Relaxed surfaces of KAs2Cu5NiAl (R3m)

Miller indices refer to the conventional cell with roughly a = 4.1 Å, c = 66.8 Å. A slab's termination, or an adsorbate's site, needn't be the most stable one. Unless it was free, the lattice is the bulk crystal's, which may come from another functional.

A (0001) slab (4 Al, 8 As, 20 Cu, 4 K and 4 Ni atoms), relaxed in r2SCAN with the first 26 atoms held:
40
Lattice="4.0662 0 0 0 7.0429 0 0 0 37.8242" pbc="T T F"
Cu 2.033 1.174 12.639
Cu 0 4.695 12.639
Cu 0 2.348 13.484
Cu 2.033 5.869 13.484
As 0 0 14.019
As 2.033 3.521 14.019
K 2.033 1.174 16.413
K 0 4.695 16.413
As 0 2.348 18.813
As 2.033 5.869 18.813
Cu 0 0 19.371
Cu 2.033 3.521 19.371
Cu 2.033 1.174 20.289
Cu 0 4.695 20.289
Ni 0 2.348 21.225
Ni 2.033 5.869 21.225
Al 0 0 21.91
Al 2.033 3.521 21.91
Ni 2.033 1.174 22.774
Ni 0 4.695 22.774
Al 0 2.348 23.651
Al 2.033 5.869 23.651
Cu 0 0 24.482
Cu 2.033 3.521 24.482
Cu 2.033 1.174 25.233
Cu 0 4.695 25.233
K 0 0.022 8.049
As 0 4.672 10.142
As 2.033 1.21 10.163
Cu 0 2.351 10.739
Cu 2.033 5.877 10.719
Cu 2.033 3.539 11.533
Cu 0 7.032 11.551
Cu 0 2.357 26.184
Cu 2.033 5.857 26.205
Cu 0 0.003 27.037
Cu 2.033 3.514 27.051
As 2.033 1.139 27.649
As 0 4.724 27.652
K 0 2.34 29.763

A (0001) slab (4 Al, 8 As, 20 Cu, 4 K and 4 Ni atoms), relaxed in r2SCAN with the first 26 atoms held:
40
Lattice="4.0662 0 0 0 7.0429 0 0 0 37.8242" pbc="T T F"
Ni 2.033 1.174 12.592
Ni 0 4.695 12.592
Al 0 2.348 13.276
Al 2.033 5.869 13.276
Ni 0 0 14.14
Ni 2.033 3.521 14.14
Al 2.033 1.174 15.018
Al 0 4.695 15.018
Cu 0 2.348 15.848
Cu 2.033 5.869 15.848
Cu 0 0 16.599
Cu 2.033 3.521 16.599
Cu 2.033 1.174 17.559
Cu 0 4.695 17.559
Cu 0 2.348 18.421
Cu 2.033 5.869 18.421
As 0 0 19.012
As 2.033 3.521 19.012
K 2.033 1.174 21.411
K 0 4.695 21.411
As 0 2.348 23.792
As 2.033 5.869 23.792
Cu 0 0 24.328
Cu 2.033 3.521 24.328
Cu 2.033 1.174 25.173
Cu 0 4.695 25.173
K 0 0.01 8.069
As 2.033 1.206 10.178
As 0 4.668 10.166
Cu 2.033 5.872 10.748
Cu 0 2.349 10.752
Cu 2.033 3.529 11.651
Cu 0 7.038 11.663
Cu 0 2.358 26.258
Cu 2.033 5.856 26.275
Cu 2.033 3.518 27.097
Cu 0 7.042 27.085
As 2.033 1.141 27.647
As 0 4.721 27.668
K 0 2.332 29.763

A (1 0 -1 10) slab (8 Al, 16 As, 40 Cu, 8 K and 8 Ni atoms), relaxed in r2SCAN with the first 34 atoms held:
80
Lattice="4.0662 0 0 0 25.169 0 0 0 28.9371" pbc="T T F"
Cu 0 8.066 12.132
Al 2.033 20.722 12.095
Cu 2.033 10.332 12.265
Al 0 22.81 12.321
K 2.033 4.938 12.454
Cu 2.033 24.756 12.622
As 0 12.1 12.659
Cu 0 1.746 12.81
Cu 2.033 18.476 13.278
As 2.033 8.139 13.421
Ni 0 20.664 13.452
K 0 15.312 13.62
Cu 0 9.909 13.815
Ni 2.033 22.581 13.768
Cu 2.033 12.174 13.947
Cu 0 24.64 14.01
Cu 2.033 1.531 14.251
As 0 3.364 14.611
As 0 18.53 14.577
Cu 2.033 20.383 14.927
Cu 2.033 9.708 15.247
Al 0 22.364 15.21
Cu 0 11.974 15.38
Al 2.033 24.452 15.436
K 0 6.581 15.569
Cu 0 1.23 15.737
As 2.033 13.742 15.775
Cu 2.033 3.388 15.925
Cu 0 20.119 16.394
As 0 9.782 16.536
Ni 2.033 22.306 16.567
K 2.033 16.955 16.735
Cu 2.033 11.551 16.93
Ni 0 24.224 16.883
Cu 0 21.633 7.886
Cu 2.033 23.297 8.084
As 0 24.923 8.118
K 0 3.047 9.045
Al 0 19.337 9.02
Cu 2.033 6.767 9.161
Al 2.033 21.119 9.184
Cu 0 8.547 9.445
As 2.033 10.247 9.442
Cu 2.033 0.036 9.604
Cu 0 23.174 9.665
As 0 6.264 10.131
Cu 0 17.204 10.219
K 2.033 13.499 10.316
Ni 2.033 18.928 10.283
Ni 0 20.991 10.748
Cu 0 10.564 10.791
Cu 2.033 8.363 10.893
Cu 2.033 22.952 10.935
Cu 0 25.154 11.094
As 2.033 1.679 11.399
As 2.033 16.804 11.357
Cu 0 18.848 11.903
Cu 2.033 1.06 17.133
Cu 0 14.186 17.065
Cu 0 3.144 17.199
As 2.033 20.13 17.711
As 2.033 5.146 17.944
Cu 0 22.058 18.105
Cu 2.033 13.52 18.225
Al 2.033 23.92 18.269
Cu 0 11.343 18.392
Al 0 1.149 18.622
Cu 2.033 2.896 18.727
K 2.033 8.422 18.918
Cu 0 4.684 18.957
As 0 15.696 19.086
Cu 2.033 21.609 19.513
Ni 0 24.137 19.622
Ni 2.033 0.576 19.686
As 2.033 11.698 19.742
Cu 0 13.384 19.712
Cu 2.033 15.062 19.992
K 0 18.848 20.133
Cu 2.033 23.582 20.842
As 0 22.165 20.88

A (01-18) slab (8 Al, 16 As, 40 Cu, 8 K and 8 Ni atoms), relaxed in r2SCAN with the first 34 atoms held:
80
Lattice="4.0662 0 0 0 24.1635 0 0 0 29.7511" pbc="T T F"
Cu 0 8.095 12.237
As 2.033 24.091 12.614
Al 0 3.237 12.736
Cu 0 15.244 12.705
K 0 21.424 12.763
Cu 2.033 6.755 12.946
As 2.033 18.762 12.914
Ni 2.033 2.15 13.552
As 2.033 14.294 13.578
Cu 0 5.607 13.736
K 0 11.644 13.734
Cu 0 17.813 13.788
As 2.033 8.978 13.883
Cu 0 0.831 14.269
Al 2.033 4.386 14.494
Cu 2.033 16.578 14.541
Cu 0 7.977 14.735
Cu 2.033 23.693 14.994
Ni 0 3.121 15.235
Cu 0 15.111 15.196
Cu 2.033 6.727 15.482
Cu 2.033 13.876 15.949
As 0 22.723 15.859
Al 2.033 1.868 15.981
K 2.033 20.055 16.008
Cu 0 5.386 16.19
As 0 17.393 16.159
Ni 0 0.782 16.796
As 0 12.926 16.822
Cu 2.033 4.238 16.98
K 2.033 10.276 16.979
Cu 2.033 16.444 17.032
As 0 7.609 17.128
Cu 2.033 23.626 17.514
Cu 0 3.607 8.096
Cu 2.033 2.27 8.683
Ni 0 5.849 9.013
As 0 1.195 9.199
K 2.033 22.684 9.182
Cu 0 17.658 9.277
As 0 19.956 9.447
Al 2.033 4.597 9.45
Cu 2.033 16.387 9.568
Cu 0 8.095 9.794
K 2.033 12.82 10.081
Cu 2.033 19.003 10.237
Cu 2.033 6.879 10.349
As 0 15.469 10.25
Ni 0 3.411 10.42
As 0 10.246 10.629
Cu 2.033 2.169 11.122
Al 0 5.726 11.293
Cu 2.033 9.325 11.423
Cu 0 18.527 11.537
Cu 0 0.881 11.647
Ni 2.033 4.477 12.006
Cu 2.033 16.508 11.993
Cu 0 15.18 17.743
Al 0 3.033 17.766
Cu 2.033 6.639 18.087
Cu 2.033 13.172 18.203
Ni 2.033 1.797 18.449
Cu 0 22.41 18.36
Cu 0 5.394 18.671
Al 0 0.614 19.247
As 2.033 21.52 19.238
Cu 2.033 4.105 19.326
Cu 0 12.67 19.495
As 2.033 16.207 19.489
K 0 18.866 19.636
Ni 2.033 23.703 19.865
Cu 0 15.288 20.169
As 2.033 11.717 20.287
Cu 0 2.971 20.36
Cu 2.033 14.016 20.468
As 2.033 6.278 20.579
K 0 8.995 20.558
Al 2.033 1.629 20.926
Cu 0 5.265 21.148
Cu 2.033 3.911 21.673

A (1 0 -1 10) slab (8 Al, 16 As, 40 Cu, 8 K and 8 Ni atoms), relaxed in r2SCAN with the first 32 atoms held:
80
Lattice="4.0662 0 0 0 25.169 0 0 0 28.6964" pbc="T T F"
Cu 0 15.259 12.024
Al 2.033 2.568 12.08
K 0 9.865 12.214
Cu 0 4.514 12.381
As 2.033 17.027 12.419
Cu 2.033 6.673 12.57
Cu 0 23.403 13.038
Ni 2.033 0.422 13.211
As 0 13.066 13.18
K 2.033 20.239 13.379
Ni 0 2.339 13.528
Cu 2.033 14.836 13.574
Cu 0 17.101 13.707
Cu 2.033 4.398 13.769
Cu 0 6.458 14.01
As 2.033 23.457 14.336
As 2.033 8.291 14.371
Cu 0 0.141 14.686
Al 2.033 2.122 14.969
Cu 0 14.635 15.007
Cu 2.033 16.901 15.139
Al 0 4.21 15.195
K 2.033 11.508 15.329
Cu 2.033 6.157 15.496
As 0 18.669 15.534
Cu 0 8.315 15.685
Cu 2.033 25.046 16.153
Ni 0 2.064 16.326
As 2.033 14.708 16.295
K 0 21.882 16.494
Ni 2.033 3.981 16.643
Cu 0 16.478 16.689
Cu 0 3.247 8.047
As 2.033 4.702 8.091
K 2.033 7.987 8.835
Al 2.033 24.194 8.924
Cu 0 11.745 8.961
Al 0 0.93 9.071
Cu 2.033 2.553 9.125
Cu 2.033 13.43 9.238
As 0 15.118 9.212
Cu 0 5.198 9.423
As 2.033 11.12 9.869
Cu 2.033 22.03 10.024
Ni 0 23.832 10.046
K 0 18.386 10.068
Ni 2.033 0.681 10.563
Cu 0 2.851 10.611
Cu 2.033 15.466 10.563
Cu 0 13.293 10.725
Cu 2.033 4.729 10.763
As 0 21.691 11.131
As 0 6.673 11.244
Cu 2.033 23.721 11.689
Al 0 0.476 11.88
Cu 2.033 12.632 11.889
Cu 2.033 19.109 16.824
Cu 0 6.096 16.852
Cu 2.033 8.04 16.998
As 0 25.062 17.468
As 0 10.029 17.677
Cu 2.033 1.787 17.848
Al 0 3.726 18.046
Cu 0 18.444 17.987
Cu 2.033 16.27 18.149
Al 2.033 5.853 18.198
Cu 0 7.878 18.693
K 0 13.333 18.657
Cu 2.033 9.516 18.822
As 2.033 20.621 18.845
Cu 0 1.403 19.268
Ni 2.033 3.821 19.369
Ni 0 5.617 19.521
As 0 16.616 19.496
Cu 2.033 18.309 19.472
Cu 0 19.991 19.752
K 2.033 23.782 19.896
Cu 2.033 7.244 20.026
Cu 0 3.359 20.612
As 2.033 1.9 20.683

A (0 1 -1 11) slab (8 Al, 16 As, 40 Cu, 8 K and 8 Ni atoms), relaxed in r2SCAN with the first 32 atoms held:
80
Lattice="4.0662 0 0 2.0331 25.7374 0 0 0 27.5257" pbc="T T F"
Cu 2.033 15.338 11.708
Al 2.033 20.218 11.824
As 2.033 24.851 11.797
K 2.033 1.778 11.985
As 4.066 8.942 12.069
As 4.066 4.426 12.164
K 2.033 11.602 12.255
As 4.066 14.267 12.443
Ni 4.066 18.87 12.399
Cu 4.066 23.751 12.516
Cu 2.033 7.89 12.816
Al 2.033 17.534 12.981
Cu 2.033 22.416 13.099
Cu 4.066 6.57 13.407
Cu 4.066 20.997 13.633
Ni 4.066 16.353 13.653
Cu 2.033 5.032 13.872
Cu 2.033 14.954 14.199
Cu 2.033 19.759 14.271
Cu 4.066 3.712 14.464
Cu 4.066 13.571 14.754
As 4.066 23.084 14.843
Al 4.066 18.452 14.87
K 4.066 0.011 15.031
As 2.033 7.175 15.115
As 2.033 2.66 15.21
K 4.066 9.835 15.301
Ni 2.033 17.104 15.445
As 2.033 12.5 15.489
Cu 2.033 21.984 15.562
Cu 4.066 6.123 15.862
Al 4.066 15.767 16.027
As 4.066 24.304 7.792
Cu 2.033 22.847 8.021
Cu 2.033 8.371 8.29
Cu 2.033 18.466 8.38
Cu 4.066 7.086 8.472
K 4.066 3.582 8.728
As 2.033 10.61 8.794
Cu 4.066 17.063 8.833
Al 4.066 21.804 8.755
As 2.033 6.056 8.925
K 4.066 13.338 8.856
As 2.033 15.983 9.248
Cu 2.033 24.953 9.22
Ni 2.033 20.63 9.418
Cu 4.066 9.582 9.475
Al 4.066 19.289 9.894
Cu 4.066 24.15 10.204
Cu 2.033 22.726 10.599
Cu 2.033 8.884 10.665
Ni 2.033 18.071 10.686
Cu 4.066 6.818 10.892
Cu 4.066 16.697 11.242
Cu 4.066 21.489 11.231
Cu 2.033 5.449 11.294
Cu 4.066 20.676 16.123
Cu 2.033 4.78 16.405
Cu 4.066 2.73 16.61
Cu 2.033 19.276 16.599
Ni 2.033 14.554 16.727
Cu 4.066 13.014 17.049
Cu 4.066 17.987 17.231
Cu 2.033 2.057 17.824
Al 2.033 16.643 17.975
Cu 2.033 12.04 18.083
As 2.033 21.235 18.063
As 4.066 5.576 18.272
Ni 4.066 15.237 18.362
K 4.066 23.959 18.39
As 4.066 1.013 18.488
Cu 4.066 20.094 18.547
As 4.066 10.94 18.631
K 2.033 8.221 18.72
Cu 2.033 4.576 18.825
Cu 4.066 3.273 18.963
Cu 2.033 18.821 19.019
Al 2.033 14.281 19.302
Ni 4.066 13.056 19.461
Cu 4.066 17.432 19.493

A (01-15) slab (8 Al, 16 As, 40 Cu, 8 K and 8 Ni atoms), relaxed in r2SCAN with the first 35 atoms held:
80
Lattice="4.0662 0 0 2.0331 23.0248 0 0 0 29.7252" pbc="T T F"
Ni 4.066 4.352 11.994
As 4.066 14.283 12.184
Cu 2.033 0.763 12.261
Cu 4.066 6.73 12.62
K 2.033 11.682 12.712
Cu 4.066 16.68 12.815
Al 2.033 3.217 12.908
As 4.066 9.063 13.235
As 2.033 22.949 13.254
Cu 2.033 5.705 13.564
Cu 2.033 15.32 13.671
K 4.066 20.329 13.777
Ni 4.066 2.257 13.869
Cu 2.033 8.192 14.22
As 2.033 17.715 14.302
Al 4.066 4.602 14.487
Cu 4.066 14.203 14.59
Cu 2.033 1.052 14.765
Cu 4.066 7.059 15.135
Cu 4.066 16.898 15.301
Ni 2.033 3.455 15.399
As 2.033 13.385 15.589
Cu 2.033 22.89 15.666
Cu 2.033 5.832 16.025
K 4.066 10.784 16.117
Cu 2.033 15.782 16.22
Al 4.066 2.32 16.313
As 2.033 8.165 16.64
As 4.066 22.051 16.659
Cu 4.066 4.807 16.969
Cu 4.066 14.422 17.076
K 2.033 19.431 17.182
Ni 2.033 1.359 17.274
Cu 4.066 7.294 17.625
As 4.066 16.817 17.707
Cu 4.066 15.923 8.089
Cu 2.033 2.965 8.266
As 2.033 14.956 8.519
Cu 4.066 18.264 8.641
Ni 2.033 5.313 8.87
K 4.066 12.343 8.908
Cu 4.066 1.719 9.017
Cu 2.033 7.646 9.382
Cu 2.033 17.166 9.354
Al 4.066 4.12 9.46
As 2.033 0.758 9.747
As 2.033 9.911 9.828
Cu 4.066 6.495 10.016
K 2.033 21.191 9.956
Cu 4.066 16.195 10.492
Ni 2.033 3.105 10.598
Cu 4.066 9.072 10.706
As 4.066 18.641 10.899
Cu 2.033 14.867 10.968
Al 2.033 5.542 11.143
Cu 4.066 1.937 11.451
Cu 2.033 8.142 11.805
Cu 2.033 17.707 11.817
Al 2.033 3.716 17.917
Cu 2.033 13.128 17.891
Cu 4.066 0.074 18.061
Cu 2.033 6.186 18.49
Ni 4.066 2.555 18.746
Cu 2.033 16.138 18.751
As 4.066 12.723 19.137
Cu 4.066 22.088 19.191
Cu 4.066 4.966 19.304
Al 2.033 1.524 19.712
K 2.033 10.002 19.839
Cu 4.066 15.271 20.013
Cu 2.033 13.861 20.121
As 4.066 7.291 20.201
As 2.033 21.294 20.156
Ni 4.066 0.519 20.404
Cu 2.033 4.004 20.503
Cu 2.033 6.388 20.955
K 4.066 18.657 20.96
Al 4.066 2.736 21.215
As 2.033 15.978 21.152
Cu 4.066 5.107 21.655

A (0 1 -1 11) slab (8 Al, 16 As, 40 Cu, 8 K and 8 Ni atoms), relaxed in r2SCAN with the first 39 atoms held:
80
Lattice="4.0662 0 0 2.0331 25.7374 0 0 0 30.0174" pbc="T T F"
As 4.066 8.942 12.069
As 4.066 4.426 12.164
K 2.033 11.602 12.255
As 4.066 14.267 12.443
Ni 4.066 18.87 12.399
Cu 4.066 23.751 12.516
Cu 2.033 7.89 12.816
Al 2.033 17.534 12.981
Cu 2.033 22.416 13.099
Cu 4.066 6.57 13.407
Cu 4.066 20.997 13.633
Ni 4.066 16.353 13.653
Cu 2.033 5.032 13.872
Cu 2.033 14.954 14.199
Cu 2.033 19.759 14.271
Cu 4.066 3.712 14.464
Cu 4.066 13.571 14.754
As 4.066 23.084 14.843
Al 4.066 18.452 14.87
K 4.066 0.011 15.031
As 2.033 7.175 15.115
As 2.033 2.66 15.21
K 4.066 9.835 15.301
Ni 2.033 17.104 15.445
As 2.033 12.5 15.489
Cu 2.033 21.984 15.562
Cu 4.066 6.123 15.862
Al 4.066 15.767 16.027
Cu 4.066 20.65 16.145
Cu 2.033 4.804 16.454
Ni 2.033 14.587 16.699
Cu 2.033 19.231 16.679
Cu 4.066 3.266 16.919
Cu 4.066 13.188 17.245
Cu 4.066 17.992 17.318
Cu 2.033 1.945 17.51
Cu 2.033 11.805 17.8
Al 2.033 16.685 17.917
As 2.033 21.318 17.889
Cu 2.033 8.588 8.129
Cu 2.033 18.538 8.433
Cu 4.066 7.374 8.595
K 4.066 3.872 8.845
Cu 4.066 17.135 8.845
As 2.033 6.265 8.881
As 2.033 10.719 8.907
K 4.066 13.396 8.878
As 2.033 16 9.217
Ni 2.033 20.642 9.631
Cu 4.066 9.749 9.659
Al 4.066 19.341 9.898
Cu 2.033 8.515 10.529
Ni 2.033 18.021 10.709
Cu 2.033 22.772 10.687
Cu 4.066 6.802 10.938
Cu 4.066 21.486 11.086
Cu 4.066 16.688 11.245
Cu 2.033 5.475 11.278
Cu 2.033 15.342 11.606
As 2.033 24.799 11.784
Al 2.033 20.198 11.868
K 2.033 1.69 12.056
As 4.066 0.981 18.361
As 4.066 5.414 18.37
Ni 4.066 15.363 18.459
K 4.066 23.991 18.482
As 4.066 10.847 18.641
K 2.033 8.094 18.674
Cu 4.066 20.214 18.69
Cu 2.033 4.309 18.795
Al 2.033 14.067 19.083
Cu 2.033 18.918 19.148
Cu 4.066 3.075 19.274
Ni 4.066 12.923 19.576
Cu 4.066 17.533 19.612
Cu 2.033 16.286 20.488
Al 4.066 14.876 20.879
As 4.066 19.546 21.083
Cu 2.033 18.465 21.566
Cu 4.066 17.058 21.909

A (0 1 -1 14) slab (8 Al, 16 As, 40 Cu, 8 K and 8 Ni atoms), relaxed in r2SCAN with the first 31 atoms held:
80
Lattice="4.0662 0 0 0 27.6722 0 0 0 26.6208" pbc="T T F"
Cu 2.033 5.792 11.214
Cu 0 19.737 11.294
As 2.033 26.115 11.626
Al 0 4.427 11.665
Cu 2.033 18.36 11.737
Cu 0 16.78 12.03
Ni 2.033 3.024 12.089
As 0 9.034 12.148
Al 0 1.632 12.52
Cu 2.033 15.403 12.472
K 2.033 11.662 12.629
Cu 2.033 7.862 12.742
Ni 2.033 0.384 13.058
As 0 14.274 13.098
Cu 0 6.471 13.174
Cu 0 26.606 13.446
Cu 2.033 5.002 13.549
As 0 18.773 13.501
Cu 2.033 25.17 13.846
Cu 0 3.701 14.047
K 2.033 21.396 13.978
Cu 2.033 17.645 14.127
Al 2.033 2.336 14.499
As 0 24.024 14.459
Cu 0 16.268 14.57
Ni 0 0.933 14.922
Cu 2.033 14.689 14.863
As 2.033 6.943 14.982
Cu 0 13.311 15.305
Al 2.033 27.212 15.353
K 0 9.57 15.462
As 0 22.685 7.679
K 2.033 25.523 7.92
Cu 0 3.119 8.077
Cu 0 7.483 8.221
Cu 2.033 8.764 8.196
Cu 2.033 1.651 8.346
Cu 2.033 21.899 8.379
As 0 0.536 8.557
Al 2.033 6.327 8.75
As 2.033 10.944 9.075
Cu 0 20.732 9.102
Ni 0 5.149 9.374
Cu 2.033 18.983 9.395
Cu 0 9.781 9.475
K 0 13.774 9.462
Al 2.033 3.735 9.661
Cu 0 17.681 9.761
As 2.033 16.488 10.058
Ni 0 2.409 10.306
As 2.033 20.98 10.622
Cu 2.033 1.007 10.7
Cu 0 7.171 10.684
Cu 2.033 9.015 10.669
Cu 0 27.296 10.886
K 0 23.616 11.049
Cu 0 5.754 15.686
Cu 2.033 4.384 15.931
Ni 0 25.941 15.874
As 2.033 12.099 15.973
Cu 2.033 24.412 16.078
Cu 0 2.96 16.292
As 2.033 16.56 16.54
Cu 0 15.37 16.842
Cu 0 23.174 16.908
Cu 2.033 1.536 17.042
K 0 19.254 17.109
Cu 2.033 14.082 17.219
Al 0 0.189 17.354
As 2.033 22.035 17.418
Cu 0 12.351 17.516
Ni 2.033 26.498 17.612
As 0 4.833 18.012
Cu 2.033 11.155 18.2
Cu 2.033 3.691 18.268
Al 0 25.303 18.304
Ni 2.033 24.082 18.398
Cu 0 2.307 18.539
K 2.033 7.549 18.625
As 0 10.363 18.894
